Relaxed point defects in Hf3AlC2 (P63/mmc)

Each is one defect in a periodic cell, named by the atoms that it adds and removes. Nearby atoms may have rearranged, and its site needn't be the most stable one. Unless it was free, the lattice is the bulk crystal's, which may come from another functional.

One interstitial Si atom (Al14C28Hf42Si), relaxed in r2SCAN with the lattice free:
85
Lattice="6.5722 5.6917 0 1.6431 -8.5376 0 0 0 -19.5927" pbc="T T T"
Hf 4.928 2.837 -19.589
C 1.642 -4.753 -18.228
C 4.927 -4.753 -18.223
C 3.285 -1.906 -18.224
C 6.572 -1.906 -18.228
C 1.642 0.941 -18.228
C 4.93 0.939 -18.223
C 6.571 3.788 -18.223
Hf 1.642 -6.649 -17.053
Hf 3.288 -3.805 -17.052
Hf 1.64 -0.96 -17.052
Hf 4.928 -0.954 -17.052
Hf 6.573 -3.799 -17.048
Hf 3.281 1.888 -17.048
Hf 6.574 1.885 -17.048
Al 3.283 -5.701 -14.711
Al 1.648 -2.854 -14.711
Al 4.925 -2.85 -14.711
Al 3.283 -0.014 -14.711
Al 6.573 -0.011 -14.711
Al 4.928 2.837 -14.711
Al 6.572 5.685 -14.711
Hf 1.642 -6.649 -12.369
Hf 3.288 -3.805 -12.37
Hf 6.573 -3.799 -12.374
Hf 1.64 -0.96 -12.37
Hf 4.928 -0.954 -12.37
Hf 3.281 1.888 -12.374
Hf 6.574 1.885 -12.374
C 1.642 -4.753 -11.194
C 4.927 -4.753 -11.199
C 3.285 -1.906 -11.198
C 6.572 -1.906 -11.194
C 1.642 0.941 -11.194
C 4.93 0.939 -11.199
C 6.571 3.788 -11.199
Hf 3.278 -5.702 -9.796
Hf 1.648 -2.868 -9.808
Hf 4.937 -2.843 -9.808
Hf 0.002 -0.002 -9.796
Hf 3.271 -0.007 -9.808
Hf 6.577 -0.015 -9.796
Hf 4.928 2.837 -9.833
C 1.642 -6.649 -8.416
C 3.284 -3.806 -8.432
C 6.586 -3.785 -8.446
C 1.64 -0.955 -8.432
C 4.932 -0.957 -8.432
C 3.262 1.892 -8.446
C 6.58 1.867 -8.446
Hf 4.966 -4.728 -7.297
Hf 3.285 -1.906 -7.265
Hf 4.889 0.96 -7.297
Hf 6.574 3.741 -7.297
Hf 1.652 -4.773 -7.175
Hf 6.584 -1.887 -7.175
Hf 1.619 0.942 -7.175
Si 1.642 -6.649 -4.915
Al 3.811 -5.609 -4.915
Al 4.777 -2.908 -4.915
Al 1.672 -2.697 -4.915
Al 3.407 -0.114 -4.915
Al 6.23 0.4 -4.915
Al 4.928 2.837 -4.915
Al 6.388 5.182 -4.915
Hf 1.652 -4.773 -2.654
Hf 6.584 -1.887 -2.654
Hf 1.619 0.942 -2.654
Hf 3.285 -1.906 -2.564
Hf 4.966 -4.728 -2.532
Hf 4.889 0.96 -2.532
Hf 6.574 3.741 -2.532
C 1.642 -6.649 -1.413
C 3.284 -3.806 -1.398
C 6.586 -3.785 -1.383
C 1.64 -0.955 -1.398
C 4.932 -0.957 -1.398
C 3.262 1.892 -1.383
C 6.58 1.867 -1.383
Hf 3.278 -5.702 -0.033
Hf 1.648 -2.868 -0.022
Hf 4.937 -2.843 -0.022
Hf 0.002 -0.002 -0.033
Hf 3.271 -0.007 -0.022
Hf 6.577 -0.015 -0.033
